Relaxed structures from a DFT study of these cases:
- tetrakis(dimethylamido)hafnium adsorbed on a full inhibitor layer of trimethoxy(phenyl)silane (bound by SiPh(OMe)3 → SiC9H13O3* + ½ H2; 1.3 per nm²) on bare W(110)
- the reaction Hf(NMe2)4 → C8H23HfN4* + H* (by C-H scission; Hf(NMe2)4 = tetrakis(dimethylamido)hafnium) at a full inhibitor layer of trimethoxy(phenyl)silane (bound by SiPh(OMe)3 → SiC9H13O3* + ½ H2; 1.3 per nm²) on bare W(110)
- the reaction Hf(NMe2)4 → Hf(NMe2)3* + NMe2* (Hf(NMe2)4 = tetrakis(dimethylamido)hafnium) at a full inhibitor layer of trimethoxy(phenyl)silane (bound by SiPh(OMe)3 → SiC9H13O3* + ½ H2; 1.3 per nm²) on bare W(110)
- the reaction [C3H9O3Si]* + Hf(NMe2)4 → NMe2* + [C3H9O3Si]Hf(NMe2)3* (Hf(NMe2)4 = tetrakis(dimethylamido)hafnium) at a full inhibitor layer of trimethoxy(phenyl)silane (bound by SiPh(OMe)3 → SiC9H13O3* + ½ H2; 1.3 per nm²) on bare W(110)
- tetrakis(dimethylamido)hafnium adsorbed on a full inhibitor layer of trimethoxy(phenyl)silane (bound by SiPh(OMe)3 → SiC9H13O3* + ½ H2; 1.3 per nm²), less one molecule per cell, on bare W(110)
- the reaction Hf(NMe2)4 → C8H23HfN4* + H* (by C-H scission; Hf(NMe2)4 = tetrakis(dimethylamido)hafnium) at a full inhibitor layer of trimethoxy(phenyl)silane (bound by SiPh(OMe)3 → SiC9H13O3* + ½ H2; 1.3 per nm²), less one molecule per cell, on bare W(110)

They can include metastable forms and reference structures, such as a clean host or a free molecule. Learned potentials proposed many of the starting structures, and made any amorphous part.

A slab (C26H50HfN4O6Si2W84), relaxed in r2SCAN+rVV10 with the first 42 atoms held:
173
Lattice="12.9382 0 0 -5.9863 11.47 0 0 0 30" pbc="T T F"
W 3.862 0.273 6
W 11.586 0.819 6
W 6.373 1.365 6
W 1.159 1.912 6
W 8.883 2.458 6
W 3.669 3.004 6
W -1.545 3.55 6
W 6.179 4.096 6
W 0.965 4.643 6
W 8.69 5.189 6
W 3.476 5.735 6
W -1.738 6.281 6
W 5.986 6.827 6
W 0.772 7.374 6
W 8.497 7.92 6
W 3.283 8.466 6
W -1.931 9.012 6
W 5.793 9.558 6
W 0.579 10.104 6
W -4.635 10.651 6
W 3.09 11.197 6
W 0 0 8.235
W 7.724 0.546 8.235
W 2.51 1.092 8.235
W 10.235 1.639 8.235
W 5.021 2.185 8.235
W -0.193 2.731 8.235
W 7.531 3.277 8.235
W 2.317 3.823 8.235
W 10.042 4.37 8.235
W 4.828 4.916 8.235
W -0.386 5.462 8.235
W 7.338 6.008 8.235
W 2.124 6.554 8.235
W -3.09 7.101 8.235
W 4.635 7.647 8.235
W -0.579 8.193 8.235
W 7.145 8.739 8.235
W 1.931 9.285 8.235
W -3.283 9.832 8.235
W 4.441 10.378 8.235
W -0.772 10.924 8.235
W 3.868 0.263 10.433
W -1.557 3.522 10.438
W 11.585 0.825 10.48
W 6.375 1.386 10.496
W 1.151 1.896 10.461
W 8.875 2.465 10.51
W 3.676 3.001 10.475
W 6.186 4.125 10.502
W 0.967 4.638 10.471
W 8.679 5.216 10.513
W 3.469 5.717 10.505
W -1.73 6.251 10.452
W 5.966 6.839 10.453
W 0.784 7.372 10.454
W 8.485 7.922 10.485
W 3.275 8.458 10.465
W -1.939 9.002 10.477
W 5.793 9.58 10.451
W 0.584 10.117 10.458
W -4.625 10.659 10.485
W 3.097 11.22 10.471
W 5.001 2.24 12.58
W -0.181 2.725 12.648
W -0.359 5.456 12.552
W 4.634 7.657 12.571
W -0.514 8.204 12.583
W 1.955 9.281 12.587
W 4.446 10.368 12.601
W -0.761 10.872 12.643
W 7.665 0.554 12.699
W 2.518 1.095 12.656
W 10.163 1.599 12.737
W 2.323 3.83 12.746
W 10.027 4.33 12.662
W 4.818 4.984 12.739
W 2.11 6.565 12.739
W 7.164 8.729 12.655
W -3.251 9.852 12.676
W 6.919 11.394 12.708
W 7.457 3.271 12.768
W 7.279 6.039 12.755
W -2.9 7.053 12.758
C 0.72 1.059 14.35
C -3.782 8.422 14.349
C 9.423 5.619 14.435
N 0.468 11.342 14.434
C 7.87 7.579 14.543
C 8.042 6.095 14.744
H 1.578 9.518 14.741
C 2.126 1.023 14.781
C -0.014 2.261 14.773
C 2.838 2.274 14.813
C 0.678 3.506 14.837
H 5.679 1.772 14.908
Si 9.588 3.37 14.876
C 2.138 3.55 14.92
C -2.403 6.388 14.901
C -2.505 7.801 14.853
O 10.005 1.668 14.971
O 7.9 3.238 15.087
O 2.026 6.402 15.078
H -1.674 8.451 15.135
H -0.973 2.144 15.246
H 3.852 2.284 15.193
H 0.135 4.371 15.222
H -1.468 5.911 15.193
H 4.772 7.346 15.241
H 7.078 8.006 15.196
C 0.874 10.204 15.249
H 2.565 0.151 15.254
O 4.479 5.278 15.278
H 0.341 7.508 15.335
C 5.752 0.77 15.35
H 5.862 10.001 15.398
H 3.557 11.203 15.45
H 4.758 0.377 15.591
H 8.219 0.895 15.631
Si 2.86 5.051 15.571
H 7.579 5.693 15.634
H 0.01 9.61 15.562
C 9.286 0.742 15.776
C 4.957 6.488 15.905
C 1.133 7.1 15.959
H 6.213 3.865 16.074
H 6.019 6.385 16.081
H 1.398 10.533 16.16
H 6.301 0.881 16.297
C 7.213 3.498 16.31
O 10.237 3.864 16.321
C 5.875 10.336 16.44
H 5.741 11.426 16.419
H 1.674 7.906 16.46
Hf -4.113 9.094 16.532
H 0.727 6.419 16.707
H 9.548 0.874 16.829
H 7.142 2.58 16.9
H 7.759 4.237 16.901
H 4.444 6.647 16.857
H 5.008 9.897 16.962
H 11.266 2.247 17.147
N 7.107 9.982 17.095
O 2.686 5.15 17.214
N -2.652 10.293 17.348
C 10.712 3.145 17.436
H 2.149 0.56 17.482
H -2.118 6.915 17.548
H -1.152 8.811 17.474
H 3.888 0.849 17.594
H 2.622 3.123 17.686
N 8.805 7.494 17.79
H -0.586 10.459 17.76
C 3.082 0.153 17.873
H 9.713 5.598 17.888
C -1.427 9.77 17.921
H -1.549 3.795 17.997
H 4.172 3.932 18.021
C 3.082 4.057 18.027
H 9.887 2.855 18.099
C -3.006 6.647 18.122
H 7.39 6.008 18.292
H 6.764 7.665 18.271
C 7.634 7.058 18.523
C 7.081 10.382 18.493
H 0.017 0.001 18.596
H 3.027 0.15 18.973
H 2.761 4.257 19.05
H -1.518 9.614 19.007
H 6.239 9.91 19.021
H -4.939 10.088 19.011
H -2.753 6.715 19.192
H 7.79 7.114 19.612

A slab (C18H26O6Si2W84), relaxed in r2SCAN+rVV10 with the first 42 atoms held:
136
Lattice="12.9382 0 0 -5.9863 11.47 0 0 0 27.5" pbc="T T F"
W 3.862 0.273 6
W 11.586 0.819 6
W 6.373 1.365 6
W 1.159 1.912 6
W 8.883 2.458 6
W 3.669 3.004 6
W -1.545 3.55 6
W 6.179 4.096 6
W 0.965 4.643 6
W 8.69 5.189 6
W 3.476 5.735 6
W -1.738 6.281 6
W 5.986 6.827 6
W 0.772 7.374 6
W 8.497 7.92 6
W 3.283 8.466 6
W -1.931 9.012 6
W 5.793 9.558 6
W 0.579 10.104 6
W -4.635 10.651 6
W 3.09 11.197 6
W 0 0 8.235
W 7.724 0.546 8.235
W 2.51 1.092 8.235
W 10.235 1.639 8.235
W 5.021 2.185 8.235
W -0.193 2.731 8.235
W 7.531 3.277 8.235
W 2.317 3.823 8.235
W 10.042 4.37 8.235
W 4.828 4.916 8.235
W -0.386 5.462 8.235
W 7.338 6.008 8.235
W 2.124 6.554 8.235
W -3.09 7.101 8.235
W 4.635 7.647 8.235
W -0.579 8.193 8.235
W 7.145 8.739 8.235
W 1.931 9.285 8.235
W -3.283 9.832 8.235
W 4.441 10.378 8.235
W -0.772 10.924 8.235
W 3.877 0.269 10.437
W 11.609 0.813 10.444
W -1.557 3.527 10.431
W -1.725 6.251 10.445
W 6.38 1.394 10.494
W 1.157 1.897 10.459
W 8.865 2.462 10.501
W 3.674 3.005 10.474
W 6.173 4.126 10.491
W 0.964 4.639 10.476
W 8.685 5.192 10.521
W 3.461 5.719 10.502
W 5.968 6.838 10.463
W 0.778 7.381 10.465
W 8.48 7.924 10.481
W 3.276 8.457 10.472
W -1.931 8.998 10.462
W 5.791 9.569 10.459
W 0.59 10.121 10.468
W -4.62 10.649 10.485
W 3.098 11.212 10.477
W 5.012 2.209 12.598
W -0.37 5.456 12.552
W 4.615 7.669 12.571
W -0.529 8.231 12.617
W 1.94 9.299 12.611
W 4.446 10.373 12.628
W -0.797 10.922 12.582
W 7.711 0.483 12.748
W 2.509 1.084 12.664
W 10.197 1.644 12.679
W -0.21 2.736 12.657
W 2.323 3.819 12.747
W 10.034 4.339 12.723
W 4.803 4.964 12.743
W 7.257 6.007 12.746
W 2.107 6.578 12.74
W -2.933 7.075 12.663
W 7.219 8.717 12.71
W -3.291 9.853 12.658
W 6.899 11.413 12.699
W 7.474 3.275 12.752
C -3.99 8.361 14.191
C 0.666 1.071 14.346
C 9.505 5.661 14.339
C 7.77 7.461 14.56
C 8.102 6.019 14.728
C 2.078 1.013 14.78
Si 9.01 1.878 14.836
C -0.072 2.256 14.801
C 2.804 2.262 14.808
C -2.713 7.985 14.795
O 7.769 3.094 14.897
C 0.626 3.491 14.883
C 2.092 3.539 14.92
C -2.439 6.594 14.854
O 7.869 0.58 14.977
O 1.995 6.419 15.018
H -1.983 8.712 15.145
H -1.056 2.14 15.233
H 3.832 2.249 15.176
O 4.431 5.233 15.233
H -1.461 6.256 15.205
H 2.455 0.15 15.316
H 0.095 4.361 15.273
H 4.874 7.269 15.294
H 7.06 7.858 15.288
H 0.763 8.016 15.321
Si 2.806 5.061 15.54
H 2.924 10.335 15.513
H 7.686 5.488 15.58
H 6.067 3.87 15.722
H 1.156 10.312 15.744
H 6.195 2.096 15.813
C 2.054 10.926 15.832
C 6.744 3.038 15.897
C 5 6.373 15.915
C 1.446 7.406 15.914
H 6.054 6.182 16.069
H 9.952 3.996 16.349
H 2.252 8.033 16.3
O 9.607 1.931 16.379
H 0.932 6.91 16.736
H 7.21 3.104 16.884
H 4.507 6.518 16.878
H 2.193 11.272 16.858
C 10.119 3.115 16.979
H 11.194 3.009 17.153
O 2.627 5.204 17.174
H 2.665 3.188 17.7
H 9.626 3.265 17.943
H 4.167 4.088 18.025
C 3.072 4.153 18.02
H 2.731 4.364 19.033

A slab (C26H50HfN4O6Si2W84), relaxed in r2SCAN+rVV10 with the first 42 atoms held:
173
Lattice="12.9382 0 0 -5.9863 11.47 0 0 0 30" pbc="T T F"
W 3.862 0.273 6
W 11.586 0.819 6
W 6.373 1.365 6
W 1.159 1.912 6
W 8.883 2.458 6
W 3.669 3.004 6
W -1.545 3.55 6
W 6.179 4.096 6
W 0.965 4.643 6
W 8.69 5.189 6
W 3.476 5.735 6
W -1.738 6.281 6
W 5.986 6.827 6
W 0.772 7.374 6
W 8.497 7.92 6
W 3.283 8.466 6
W -1.931 9.012 6
W 5.793 9.558 6
W 0.579 10.104 6
W -4.635 10.651 6
W 3.09 11.197 6
W 0 0 8.235
W 7.724 0.546 8.235
W 2.51 1.092 8.235
W 10.235 1.639 8.235
W 5.021 2.185 8.235
W -0.193 2.731 8.235
W 7.531 3.277 8.235
W 2.317 3.823 8.235
W 10.042 4.37 8.235
W 4.828 4.916 8.235
W -0.386 5.462 8.235
W 7.338 6.008 8.235
W 2.124 6.554 8.235
W -3.09 7.101 8.235
W 4.635 7.647 8.235
W -0.579 8.193 8.235
W 7.145 8.739 8.235
W 1.931 9.285 8.235
W -3.283 9.832 8.235
W 4.441 10.378 8.235
W -0.772 10.924 8.235
W 3.872 0.268 10.432
W -1.565 3.525 10.439
W -1.729 6.246 10.443
W 11.601 0.819 10.458
W 6.378 1.379 10.499
W 1.152 1.9 10.463
W 8.863 2.47 10.502
W 3.673 3.001 10.476
W 6.181 4.121 10.498
W 0.963 4.635 10.474
W 8.685 5.199 10.524
W 3.462 5.716 10.507
W 5.969 6.84 10.466
W 0.783 7.374 10.454
W 8.478 7.925 10.476
W 3.28 8.456 10.473
W -1.928 9.01 10.459
W 5.791 9.572 10.459
W 0.589 10.12 10.46
W -4.62 10.656 10.482
W 3.102 11.216 10.474
W -0.374 5.458 12.549
W 5.007 2.237 12.578
W 4.626 7.653 12.578
W -0.522 8.2 12.578
W 1.951 9.28 12.582
W -3.264 9.87 12.646
W 4.439 10.382 12.628
W -0.749 10.878 12.646
W 7.689 0.535 12.733
W 2.514 1.081 12.666
W 10.143 1.65 12.711
W -0.201 2.736 12.655
W 10.017 4.352 12.732
W 4.817 4.967 12.74
W 2.113 6.562 12.745
W -2.944 7.096 12.663
W 7.217 8.736 12.698
W 6.906 11.419 12.694
W 7.483 3.261 12.769
W 2.317 3.818 12.755
W 7.254 6.005 12.752
C -4.038 8.402 14.175
C 9.446 5.709 14.323
C 0.689 1.065 14.355
N 0.44 11.316 14.449
C 7.718 7.505 14.547
C 8.05 6.071 14.735
H 1.383 9.398 14.707
C 2.091 0.993 14.802
C 2.833 2.227 14.833
C -0.023 2.287 14.767
C 0.707 3.518 14.808
C -2.777 8.031 14.798
H 5.674 1.751 14.943
C 2.164 3.522 14.921
C -2.5 6.645 14.85
H 3.532 10.452 14.915
Si 9.341 2.025 14.976
O 7.827 2.806 15.114
O 2.033 6.362 15.089
H 3.845 2.215 15.216
H 0.205 4.411 15.181
H -1.531 6.309 15.218
H -2.05 8.759 15.155
H 2.47 0.109 15.303
H -0.968 2.193 15.276
O 4.493 5.226 15.312
H 4.913 7.263 15.278
H 7.009 7.906 15.275
C 0.846 10.183 15.271
C 5.796 0.763 15.396
H 0.364 7.495 15.367
H -1.759 4.235 15.49
Si 2.873 5.018 15.591
H 7.631 5.581 15.601
H 5.042 11.121 15.589
H 4.821 0.373 15.717
H -0.026 9.68 15.715
C 3.992 10.902 15.81
H 6.298 3.801 16.026
C 4.997 6.41 15.963
C 1.17 7.09 15.976
H 1.504 10.512 16.081
O 9.256 0.633 16.168
H 6.038 6.246 16.215
H 6.422 0.888 16.287
C 7.257 3.357 16.298
O 10.085 2.783 16.436
H 1.731 7.901 16.444
C 10.786 4.022 16.482
H 3.916 10.197 16.636
H 7.915 4.113 16.727
H 0.777 6.429 16.749
H 10.112 4.836 16.754
H 4.43 6.617 16.874
H 12.498 0.475 17.147
H 7.105 2.58 17.053
H -1.343 3.93 17.211
O 2.686 5.113 17.234
H 0.602 1.859 17.435
H 2.926 3.095 17.702
C -0.033 1.117 17.939
C 3.236 4.088 18.047
H 4.333 4.132 18.048
Hf 9.953 1.384 18.147
H 2.477 9.412 18.119
H 1.66 10.975 18.288
H 0.612 0.485 18.568
N 11.85 1.739 18.718
H 9.557 4.298 18.746
H 4.826 9.203 18.847
C 2.399 10.312 18.752
N 3.671 10.979 18.919
H 2.881 4.232 19.068
H 7.818 4.354 19.076
H 0.059 3.404 19.332
N 8.73 2.456 19.361
C 8.772 3.904 19.395
C 4.648 10.08 19.493
H 5.599 10.592 19.64
H 1.985 9.983 19.717
C -0.565 2.6 19.754
H 6.713 2.291 19.981
H 7.729 0.87 20.306
C 7.722 1.958 20.274
H -1.378 3.058 20.32
H 8.975 4.268 20.413
H 0.065 2.04 20.46
H 4.315 9.694 20.468
H 7.896 2.326 21.296

A slab (C26H50HfN4O6Si2W84), relaxed in r2SCAN+rVV10 with the first 42 atoms held:
173
Lattice="12.9382 0 0 -5.9863 11.47 0 0 0 30" pbc="T T F"
W 3.862 0.273 6
W 11.586 0.819 6
W 6.373 1.365 6
W 1.159 1.912 6
W 8.883 2.458 6
W 3.669 3.004 6
W -1.545 3.55 6
W 6.179 4.096 6
W 0.965 4.643 6
W 8.69 5.189 6
W 3.476 5.735 6
W -1.738 6.281 6
W 5.986 6.827 6
W 0.772 7.374 6
W 8.497 7.92 6
W 3.283 8.466 6
W -1.931 9.012 6
W 5.793 9.558 6
W 0.579 10.104 6
W -4.635 10.651 6
W 3.09 11.197 6
W 0 0 8.235
W 7.724 0.546 8.235
W 2.51 1.092 8.235
W 10.235 1.639 8.235
W 5.021 2.185 8.235
W -0.193 2.731 8.235
W 7.531 3.277 8.235
W 2.317 3.823 8.235
W 10.042 4.37 8.235
W 4.828 4.916 8.235
W -0.386 5.462 8.235
W 7.338 6.008 8.235
W 2.124 6.554 8.235
W -3.09 7.101 8.235
W 4.635 7.647 8.235
W -0.579 8.193 8.235
W 7.145 8.739 8.235
W 1.931 9.285 8.235
W -3.283 9.832 8.235
W 4.441 10.378 8.235
W -0.772 10.924 8.235
W 3.872 0.268 10.433
W -1.565 3.526 10.44
W -1.73 6.247 10.443
W 11.6 0.819 10.458
W 6.378 1.38 10.499
W 1.152 1.899 10.464
W 8.863 2.47 10.502
W 3.673 3 10.477
W 6.181 4.12 10.498
W 0.963 4.636 10.474
W 8.685 5.199 10.524
W 3.463 5.715 10.507
W 5.968 6.84 10.466
W 0.783 7.374 10.454
W 8.478 7.926 10.475
W 3.28 8.456 10.473
W -1.928 9.011 10.459
W 5.79 9.572 10.459
W 0.59 10.12 10.46
W -4.62 10.656 10.482
W 3.103 11.216 10.474
W -0.374 5.459 12.549
W 5.007 2.237 12.578
W 4.626 7.654 12.577
W -0.521 8.199 12.579
W 1.951 9.279 12.582
W -3.264 9.871 12.647
W 4.438 10.382 12.628
W -0.748 10.878 12.647
W 7.691 0.536 12.733
W 2.513 1.081 12.668
W 10.142 1.651 12.713
W -0.2 2.736 12.656
W 10.016 4.353 12.733
W 4.816 4.965 12.742
W 2.114 6.562 12.745
W -2.945 7.098 12.664
W 7.216 8.737 12.697
W 6.905 11.419 12.693
W 7.484 3.263 12.769
W 2.317 3.818 12.754
W 7.253 6.006 12.75
C -4.044 8.402 14.175
C 9.45 5.711 14.323
C 0.686 1.066 14.352
N 0.441 11.318 14.449
C 7.715 7.502 14.547
C 8.053 6.069 14.733
H 1.393 9.407 14.716
C 2.087 0.991 14.801
C 2.833 2.223 14.829
C -0.024 2.288 14.768
C 0.708 3.518 14.807
C -2.499 6.651 14.85
C -2.781 8.036 14.798
H 5.669 1.754 14.934
C 2.166 3.52 14.918
H 3.528 10.465 14.921
Si 9.344 2.034 14.98
O 7.825 2.805 15.117
O 2.035 6.361 15.088
H 3.844 2.211 15.214
H 0.209 4.411 15.181
H -1.529 6.318 15.218
H -2.058 8.767 15.156
H 2.464 0.106 15.303
H -0.967 2.195 15.28
O 4.496 5.224 15.306
H 4.921 7.26 15.282
H 7.006 7.9 15.275
C 0.847 10.188 15.275
C 5.789 0.766 15.389
H 0.369 7.497 15.374
H -1.751 4.24 15.483
Si 2.876 5.016 15.587
H 7.631 5.575 15.595
H 5.039 11.111 15.613
H 4.813 0.375 15.705
H -0.027 9.681 15.712
C 3.983 10.906 15.822
H 6.287 3.779 16.037
C 5.002 6.404 15.964
C 1.179 7.094 15.979
H 1.496 10.521 16.091
O 9.262 0.647 16.175
H 6.043 6.236 16.217
H 6.41 0.895 16.284
C 7.255 3.35 16.303
O 10.082 2.802 16.437
H 1.745 7.907 16.437
C 10.795 4.035 16.477
H 3.889 10.202 16.647
H 7.903 4.117 16.725
H 10.128 4.855 16.746
H 0.792 6.438 16.758
H 4.434 6.606 16.875
H 12.497 0.439 17.13
H 7.12 2.572 17.061
H -1.334 3.939 17.206
O 2.691 5.11 17.231
H 0.636 1.8 17.401
H 2.921 3.092 17.7
C -0.014 1.078 17.914
C 3.236 4.084 18.045
H 4.333 4.12 18.046
Hf 9.979 1.403 18.148
H 2.437 9.47 18.148
H 1.661 11.053 18.337
H 0.618 0.437 18.546
N 11.888 1.733 18.691
H 9.454 4.345 18.652
C 2.392 10.371 18.785
H 4.796 9.206 18.876
N 3.682 11.007 18.933
H 2.882 4.23 19.066
H 7.751 4.312 19.135
H 0.142 3.375 19.277
N 8.797 2.483 19.399
C 8.755 3.931 19.381
C 4.645 10.096 19.511
H 5.608 10.589 19.64
C -0.5 2.594 19.714
H 1.987 10.048 19.756
H 6.858 2.238 20.214
H -1.299 3.08 20.276
H 0.119 2.027 20.425
C 7.906 1.97 20.422
H 9.024 4.344 20.364
H 7.98 0.887 20.492
H 4.313 9.73 20.494
H 8.156 2.391 21.406

A slab (C17H37HfN4O3SiW84), relaxed in r2SCAN+rVV10 with the first 42 atoms held:
147
Lattice="12.9382 0 0 -5.9863 11.47 0 0 0 27.5" pbc="T T F"
W 3.862 0.273 6
W 11.586 0.819 6
W 6.373 1.365 6
W 1.159 1.912 6
W 8.883 2.458 6
W 3.669 3.004 6
W -1.545 3.55 6
W 6.179 4.096 6
W 0.965 4.643 6
W 8.69 5.189 6
W 3.476 5.735 6
W -1.738 6.281 6
W 5.986 6.827 6
W 0.772 7.374 6
W 8.497 7.92 6
W 3.283 8.466 6
W -1.931 9.012 6
W 5.793 9.558 6
W 0.579 10.104 6
W -4.635 10.651 6
W 3.09 11.197 6
W 0 0 8.235
W 7.724 0.546 8.235
W 2.51 1.092 8.235
W 10.235 1.639 8.235
W 5.021 2.185 8.235
W -0.193 2.731 8.235
W 7.531 3.277 8.235
W 2.317 3.823 8.235
W 10.042 4.37 8.235
W 4.828 4.916 8.235
W -0.386 5.462 8.235
W 7.338 6.008 8.235
W 2.124 6.554 8.235
W -3.09 7.101 8.235
W 4.635 7.647 8.235
W -0.579 8.193 8.235
W 7.145 8.739 8.235
W 1.931 9.285 8.235
W -3.283 9.832 8.235
W 4.441 10.378 8.235
W -0.772 10.924 8.235
W 3.878 0.266 10.439
W -1.56 3.551 10.44
W 11.579 0.807 10.499
W 6.374 1.375 10.471
W 1.153 1.906 10.456
W 8.87 2.438 10.487
W 3.676 3.007 10.472
W 6.179 4.106 10.464
W 0.965 4.648 10.473
W 8.691 5.195 10.468
W 3.465 5.726 10.502
W -1.732 6.281 10.472
W 5.978 6.822 10.476
W 0.777 7.378 10.464
W 8.5 7.921 10.465
W 3.285 8.479 10.495
W -1.927 9.005 10.47
W 5.792 9.563 10.471
W 0.601 10.127 10.487
W -4.629 10.653 10.472
W 3.102 11.207 10.466
W 5.023 2.211 12.576
W -0.194 2.75 12.647
W 7.532 3.31 12.605
W 10.04 4.366 12.601
W -0.406 5.48 12.592
W 7.374 6.016 12.614
W 4.654 7.669 12.596
W -0.579 8.191 12.626
W 7.179 8.728 12.624
W 1.916 9.319 12.604
W -3.28 9.801 12.623
W -0.798 10.913 12.59
W 2.537 1.093 12.653
W 10.198 1.609 12.666
W 2.337 3.842 12.735
W 4.839 4.936 12.732
W 2.105 6.578 12.736
W -3.079 7.102 12.655
W 6.943 11.396 12.707
W 7.695 0.58 12.824
W 4.459 10.396 12.853
C 0.728 1.091 14.32
C 2.125 1.005 14.786
C 2.872 2.229 14.837
C 0.009 2.302 14.752
C 0.742 3.527 14.827
H 4.768 7.9 14.845
C 2.202 3.528 14.924
N 7.258 0.7 15.004
O 4.665 5.075 14.996
O 2.172 6.378 14.993
H -0.71 11.395 14.962
H 3.102 8.494 15.11
N 4.576 9.997 15.12
H -0.974 2.21 15.193
H 3.892 2.188 15.219
H 5.931 2.344 15.208
H 7.639 2.777 15.197
H 0.218 4.407 15.197
H 2.497 0.112 15.277
H 0.561 10.204 15.34
H 9.488 3.567 15.362
H 6.666 4.935 15.387
Si 3.059 5.022 15.447
C 4.136 8.644 15.406
H 6.613 9.453 15.392
C 6.928 2.02 15.546
H 0.994 7.964 15.537
C 0.26 11.238 15.498
Hf 9.308 0.25 15.557
H 0.219 6.394 15.727
H 6.28 11.155 15.656
C 5.872 10.156 15.804
C 5.773 5.289 15.903
C 1.158 6.936 15.858
H 5.875 6.355 16.108
H -1.947 3.849 16.232
C 10.031 3.312 16.276
N 10.231 1.882 16.395
H 4.273 8.386 16.466
H 6.936 2.014 16.646
H 0.06 11.403 16.565
H 5.598 4.739 16.826
H 1.503 6.893 16.89
H 5.752 9.946 16.877
H 2.299 9.007 16.993
H 9.477 3.715 17.139
O 3.185 5.177 17.079
H -0.782 1.977 17.288
N 2.653 11.034 17.42
C 11.141 1.612 17.503
H 1.964 3.56 17.577
H 11.2 0.544 17.717
C 2.167 9.725 17.794
C 2.435 4.437 18.031
H 1.092 9.742 18.045
H 8.637 1.497 18.274
H 10.797 2.111 18.42
C 8.346 0.475 18.513
H 1.655 5.069 18.469
H 2.69 9.335 18.683
H 7.269 0.478 18.751
H 3.104 4.108 18.828
H 8.868 0.177 19.436

A slab (C17H37HfN4O3SiW84), relaxed in r2SCAN+rVV10 with the first 42 atoms held:
147
Lattice="12.9382 0 0 -5.9863 11.47 0 0 0 27.5" pbc="T T F"
W 3.862 0.273 6
W 11.586 0.819 6
W 6.373 1.365 6
W 1.159 1.912 6
W 8.883 2.458 6
W 3.669 3.004 6
W -1.545 3.55 6
W 6.179 4.096 6
W 0.965 4.643 6
W 8.69 5.189 6
W 3.476 5.735 6
W -1.738 6.281 6
W 5.986 6.827 6
W 0.772 7.374 6
W 8.497 7.92 6
W 3.283 8.466 6
W -1.931 9.012 6
W 5.793 9.558 6
W 0.579 10.104 6
W -4.635 10.651 6
W 3.09 11.197 6
W 0 0 8.235
W 7.724 0.546 8.235
W 2.51 1.092 8.235
W 10.235 1.639 8.235
W 5.021 2.185 8.235
W -0.193 2.731 8.235
W 7.531 3.277 8.235
W 2.317 3.823 8.235
W 10.042 4.37 8.235
W 4.828 4.916 8.235
W -0.386 5.462 8.235
W 7.338 6.008 8.235
W 2.124 6.554 8.235
W -3.09 7.101 8.235
W 4.635 7.647 8.235
W -0.579 8.193 8.235
W 7.145 8.739 8.235
W 1.931 9.285 8.235
W -3.283 9.832 8.235
W 4.441 10.378 8.235
W -0.772 10.924 8.235
W 3.878 0.266 10.439
W -1.56 3.551 10.44
W 11.579 0.808 10.5
W 6.374 1.375 10.471
W 1.151 1.907 10.456
W 8.87 2.438 10.488
W 3.676 3.008 10.473
W 6.179 4.105 10.464
W 0.965 4.649 10.473
W 8.691 5.194 10.468
W 3.464 5.727 10.501
W -1.732 6.281 10.472
W 5.978 6.821 10.475
W 0.777 7.378 10.463
W 8.501 7.921 10.465
W 3.285 8.48 10.494
W -1.927 9.005 10.47
W 5.792 9.562 10.471
W 0.601 10.127 10.486
W -4.629 10.654 10.472
W 3.103 11.208 10.467
W 5.022 2.21 12.579
W 7.527 3.311 12.607
W 10.038 4.366 12.602
W -0.406 5.48 12.592
W 7.371 6.016 12.616
W 4.654 7.669 12.597
W -0.578 8.192 12.625
W 7.183 8.727 12.622
W 1.916 9.32 12.602
W -3.279 9.801 12.624
W -0.798 10.914 12.588
W 2.535 1.094 12.65
W 10.2 1.608 12.667
W -0.193 2.748 12.651
W 2.336 3.845 12.737
W 4.837 4.932 12.733
W 2.103 6.58 12.734
W -3.08 7.101 12.656
W 6.946 11.395 12.707
W 7.697 0.58 12.826
W 4.461 10.397 12.85
C 0.735 1.088 14.318
C 2.134 1.004 14.779
C 2.879 2.233 14.82
C 0.014 2.295 14.756
C 0.745 3.521 14.841
H 4.905 7.921 14.823
C 2.206 3.53 14.924
N 7.258 0.671 15.009
O 4.654 5.086 14.99
O 2.153 6.397 14.999
H -0.704 11.348 14.977
H 3.199 8.415 15.098
N 4.589 9.997 15.118
H -0.968 2.199 15.201
H 3.902 2.195 15.197
H 5.913 2.296 15.222
H 7.616 2.749 15.21
H 0.222 4.396 15.222
H 2.508 0.116 15.277
H 9.474 3.542 15.312
H 0.582 10.166 15.328
Si 3.039 5.043 15.434
H 6.305 6.248 15.418
C 4.224 8.62 15.388
H 6.66 9.597 15.406
C 0.272 11.196 15.501
Hf 9.313 0.238 15.552
C 6.914 1.984 15.558
H 0.162 6.472 15.606
H 1.023 8.008 15.573
H 6.203 11.261 15.695
C 1.114 6.955 15.838
C 5.863 10.233 15.821
H 6.416 4.549 15.922
C 5.758 5.414 15.864
C 10.012 3.313 16.236
H -1.967 3.849 16.183
N 10.209 1.886 16.401
H 4.381 8.354 16.444
H 0.083 11.346 16.573
H 6.923 1.971 16.659
H 5.374 5.686 16.847
H 1.387 6.824 16.883
H 5.744 9.998 16.888
H 2.419 8.958 16.994
H 9.452 3.742 17.084
O 3.087 5.239 17.072
H -0.817 2.009 17.319
N 2.683 11.002 17.414
C 11.101 1.658 17.533
H 2.664 3.279 17.638
H 11.15 0.6 17.794
C 2.249 9.675 17.789
H 4.313 3.837 18.005
C 3.261 4.14 17.955
H 1.172 9.649 18.032
H 8.602 1.462 18.268
H 10.746 2.199 18.421
C 8.338 0.432 18.504
H 7.26 0.402 18.735
H 2.781 9.312 18.684
H 2.94 4.449 18.95
H 8.862 0.149 19.432
